Relaxed crystal structures

Fe2F5 (P-1), relaxed in r2SCAN+U:
{"group": "P-1", "cell": {"a": 5.526, "b": 5.61, "c": 7.376, "alpha": 106.4, "beta": 91.84, "gamma": 109.01}, "sites": [["Fe", "1a", 0, 0, 0], ["Fe", "1b", 0, 0, 0.5], ["Fe", "2i", 0.4073, 0.6898, 0.1908], ["F", "2i", 0.0221, 0.1218, 0.2739], ["F", "2i", 0.2044, 0.7879, 0.3997], ["F", "2i", 0.2083, 0.7904, 0.0196], ["F", "2i", 0.3134, 0.2876, 0.6322], ["F", "2i", 0.3146, 0.3018, 0.0154]]}

Fe2F7 (Imma), relaxed in r2SCAN+U:
{"group": "Imma", "cell": {"a": 7.293, "b": 10.773, "c": 6.289}, "sites": [["Fe", "4a", 0, 0, 0], ["Fe", "4c", 0.25, 0.25, 0.25], ["F", "4e", 0, 0.25, 0.3541], ["F", "8h", 0, 0.0321, 0.7328], ["F", "16j", 0.1838, 0.1239, 0.0441]]}

FeF4 (I41/a), relaxed in r2SCAN+U:
{"group": "I4_1/a", "origin": 2, "cell": {"a": 9.442, "c": 5.629}, "sites": [["Fe", "8c", 0, 0, 0], ["F", "16f", 0.143, 0.1385, 0.0167], ["F", "16f", 0.9222, 0.0911, 0.772]]}

FeF4 (C2/c), relaxed in r2SCAN+U:
{"group": "I2/a", "cell": {"a": 9.54, "b": 5.619, "c": 9.331, "beta": 90.09}, "sites": [["Fe", "4a", 0, 0, 0], ["Fe", "4d", 0.25, 0.25, 0.25], ["F", "8f", 0.1466, 0.0155, 0.1347], ["F", "8f", 0.4005, 0.2685, 0.6205], ["F", "8f", 0.0835, 0.7699, 0.9156], ["F", "8f", 0.1796, 0.0222, 0.6519]]}

Fe5F18 (P-31m), relaxed in r2SCAN+U:
{"group": "P-31m", "cell": {"a": 9.602, "c": 4.659}, "sites": [["Fe", "2c", "1/3", "2/3", 0], ["Fe", "3g", 0.5, 0, 0.5], ["F", "12l", 0.6507, 0.1633, 0.2465], ["F", "6k", 0.6556, 0, 0.6794]]}

FeF4 (C2/c), relaxed in r2SCAN+U:
{"group": "I2/a", "cell": {"a": 13.39, "b": 5.547, "c": 13.398, "beta": 90.91}, "sites": [["Fe", "8f", 0.875, 0.7576, 0.874], ["Fe", "8f", 0.1236, 0.0086, 0.8743], ["F", "8f", 0.0148, 0.7698, 0.8696], ["F", "8f", 0.7352, 0.7562, 0.8821], ["F", "8f", 0.8812, 0.5231, 0.9566], ["F", "8f", 0.8679, 0.9892, 0.7897], ["F", "8f", 0.1207, 0.0081, 0.0143], ["F", "8f", 0.1305, 0.0187, 0.7348], ["F", "8f", 0.2064, 0.7741, 0.8777], ["F", "8f", 0.0393, 0.2405, 0.8712]]}

FeF4 (I41/a), relaxed in HSE06:
{"group": "I4_1/a", "origin": 2, "cell": {"a": 9.484, "c": 6.182}, "sites": [["Fe", "8c", 0, 0, 0], ["F", "16f", 0.0643, 0.0964, 0.7918], ["F", "16f", 0.1203, 0.1084, 0.2118]]}
